Relaxed structures: Ba2MgSO6

Films of Ba2MgSO6 with (110) faces were cut to different thicknesses. Each has the bulk's composition, and bare surfaces. Indices refer to the conventional cell of the ordered crystal (Fm-3m). The in-plane lattice was held at the bulk's, and all atoms relaxed.

Ba2MgSO6 (Fm-3m), relaxed in r2SCAN (VASP):
{"group": "Fm-3m", "cell": {"a": 7.811}, "sites": [["Ba", "8c", 0.25, 0.25, 0.25], ["Mg", "4b", 0, 0, 0.5], ["O", "24e", 0, 0, 0.2199], ["S", "4a", 0, 0, 0]]}

Ba2MgSO6 (Fm-3m), relaxed in PBEsol (Quantum ESPRESSO):
{"group": "Fm-3m", "cell": {"a": 7.799}, "sites": [["Ba", "8c", 0.25, 0.25, 0.25], ["Mg", "4b", 0, 0, 0.5], ["O", "24e", 0, 0, 0.2203], ["S", "4a", 0, 0, 0]]}

The (110) surface of Ba2MgSO6 (Fm-3m), 5.5 Å film, relaxed in r2SCAN (VASP):
20
Lattice="5.5233 0 0 0 7.8111 0 0 0 18.1731" pbc="T T F"
O 1.597 3.906 6.659
O 3.927 3.906 6.659
Ba 0 2.016 7.568
Ba 0 5.796 7.568
S 2.762 3.906 7.668
O 2.762 1.966 7.796
O 2.762 5.845 7.796
Mg 2.762 0 8.114
O 1.6 3.906 8.981
O 3.923 3.906 8.981
O 1.162 0 9.192
O 4.362 0 9.192
Mg 0 3.906 10.059
O 0 1.939 10.377
O 0 5.872 10.377
S 0 0 10.506
Ba 2.762 1.89 10.605
Ba 2.762 5.921 10.605
O 1.165 0 11.515
O 4.358 0 11.515

The (110) surface of Ba2MgSO6 (Fm-3m), 5.5 Å film, relaxed in PBEsol (Quantum ESPRESSO):
20
Lattice="5.5148 0 0 0 7.7991 0 0 0 18.1731" pbc="T T F"
O 1.585 3.9 6.653
O 3.93 3.9 6.653
Ba 0 2.023 7.604
Ba 0 5.776 7.604
S 2.757 3.9 7.66
O 2.757 1.982 7.799
O 2.757 5.817 7.799
Mg 2.757 0 8.076
O 1.59 3.9 8.993
O 3.925 3.9 8.993
O 1.168 0 9.18
O 4.347 0 9.18
Mg 0 3.9 10.097
O 0 1.917 10.374
O 0 5.882 10.374
S 0 0 10.513
Ba 2.757 1.876 10.57
Ba 2.757 5.923 10.57
O 1.173 0 11.52
O 4.342 0 11.52

The (110) surface of Ba2MgSO6 (Fm-3m), 8.2 Å film, relaxed in r2SCAN (VASP):
30
Lattice="5.5233 0 0 0 7.8111 0 0 0 20.9203" pbc="T T F"
O 1.596 3.906 6.568
O 3.928 3.906 6.568
Ba 0 2.061 7.58
S 2.762 3.906 7.556
Ba 0 5.75 7.58
O 2.762 1.952 7.69
O 2.762 5.86 7.69
Mg 2.762 0 8.135
O 1.518 3.906 8.928
O 4.006 3.906 8.928
O 1.175 0 9.258
O 4.348 0 9.258
S 0 0 10.46
O 0 1.723 10.46
Ba 2.762 2.053 10.46
Mg 0 3.906 10.46
Ba 2.762 5.758 10.46
O 0 6.088 10.46
O 1.175 0 11.663
O 4.348 0 11.663
O 1.518 3.906 11.993
O 4.006 3.906 11.993
Mg 2.762 0 12.785
O 2.762 1.952 13.23
O 2.762 5.86 13.23
Ba 0 2.061 13.34
Ba 0 5.75 13.34
S 2.762 3.906 13.365
O 1.596 3.906 14.352
O 3.928 3.906 14.352

The (110) surface of Ba2MgSO6 (Fm-3m), 8.2 Å film, relaxed in PBEsol (Quantum ESPRESSO):
30
Lattice="5.5148 0 0 0 7.7991 0 0 0 20.9203" pbc="T T F"
O 1.584 3.9 6.565
O 3.931 3.9 6.565
Ba 0 2.067 7.607
S 2.757 3.9 7.557
Ba 0 5.733 7.607
O 2.757 1.968 7.7
O 2.757 5.831 7.7
Mg 2.757 0 8.117
O 1.513 3.9 8.935
O 4.002 3.9 8.935
O 1.176 0 9.254
O 4.339 0 9.254
S 0 0 10.46
O 0 1.722 10.46
Ba 2.757 2.048 10.46
Mg 0 3.9 10.46
Ba 2.757 5.751 10.46
O 0 6.077 10.46
O 1.176 0 11.666
O 4.339 0 11.666
O 1.513 3.9 11.985
O 4.002 3.9 11.985
Mg 2.757 0 12.803
O 2.757 1.968 13.22
O 2.757 5.831 13.22
Ba 0 2.067 13.314
Ba 0 5.733 13.314
S 2.757 3.9 13.364
O 1.584 3.9 14.356
O 3.931 3.9 14.356

The (110) surface of Ba2MgSO6 (Fm-3m), 11.0 Å film, relaxed in r2SCAN (VASP):
40
Lattice="5.5233 0 0 0 7.8111 0 0 0 23.6674" pbc="T T F"
O 1.596 3.906 6.584
O 3.928 3.906 6.584
Ba 0 2.063 7.573
S 2.762 3.906 7.573
Ba 0 5.749 7.573
O 2.762 1.967 7.702
O 2.762 5.844 7.702
Mg 2.762 0 8.102
O 1.519 3.906 8.949
O 4.005 3.906 8.949
O 1.173 0 9.208
O 4.351 0 9.208
S 0 0 10.42
O 0 1.726 10.403
Mg 0 3.906 10.431
O 0 6.085 10.403
Ba 2.762 2.004 10.464
Ba 2.762 5.807 10.464
O 1.213 0 11.617
O 4.31 0 11.617
O 1.548 3.906 12.05
O 3.975 3.906 12.05
Mg 2.762 0 13.236
Ba 0 1.902 13.203
S 2.762 3.906 13.247
Ba 0 5.909 13.203
O 2.762 2.179 13.265
O 2.762 5.632 13.265
O 1.589 3.906 14.459
O 3.934 3.906 14.459
O 1.243 0 14.718
O 4.28 0 14.718
Mg 0 3.906 15.566
O 0 1.939 15.965
O 0 5.872 15.965
S 0 0 16.094
Ba 2.762 1.843 16.094
Ba 2.762 5.968 16.094
O 1.166 0 17.083
O 4.357 0 17.083

The (110) surface of Ba2MgSO6 (Fm-3m), 11.0 Å film, relaxed in PBEsol (Quantum ESPRESSO):
40
Lattice="5.5148 0 0 0 7.7991 0 0 0 23.6674" pbc="T T F"
O 1.584 3.9 6.583
O 3.931 3.9 6.583
Ba 0 2.069 7.606
S 2.757 3.9 7.575
Ba 0 5.73 7.606
O 2.757 1.984 7.717
O 2.757 5.815 7.717
Mg 2.757 0 8.084
O 1.512 3.9 8.961
O 4.003 3.9 8.961
O 1.174 0 9.206
O 4.34 0 9.206
S 0 0 10.425
O 0 1.724 10.407
Mg 0 3.9 10.449
O 0 6.075 10.407
Ba 2.757 2.001 10.463
Ba 2.757 5.798 10.463
O 1.214 0 11.62
O 4.3 0 11.62
O 1.543 3.9 12.048
O 3.972 3.9 12.048
Mg 2.757 0 13.219
Ba 0 1.899 13.205
S 2.757 3.9 13.242
Ba 0 5.9 13.205
O 2.757 2.176 13.261
O 2.757 5.624 13.261
O 1.583 3.9 14.461
O 3.932 3.9 14.461
O 1.245 0 14.706
O 4.27 0 14.706
Mg 0 3.9 15.583
O 0 1.916 15.951
O 0 5.883 15.951
S 0 0 16.092
Ba 2.757 1.83 16.061
Ba 2.757 5.969 16.061
O 1.174 0 17.085
O 4.341 0 17.085
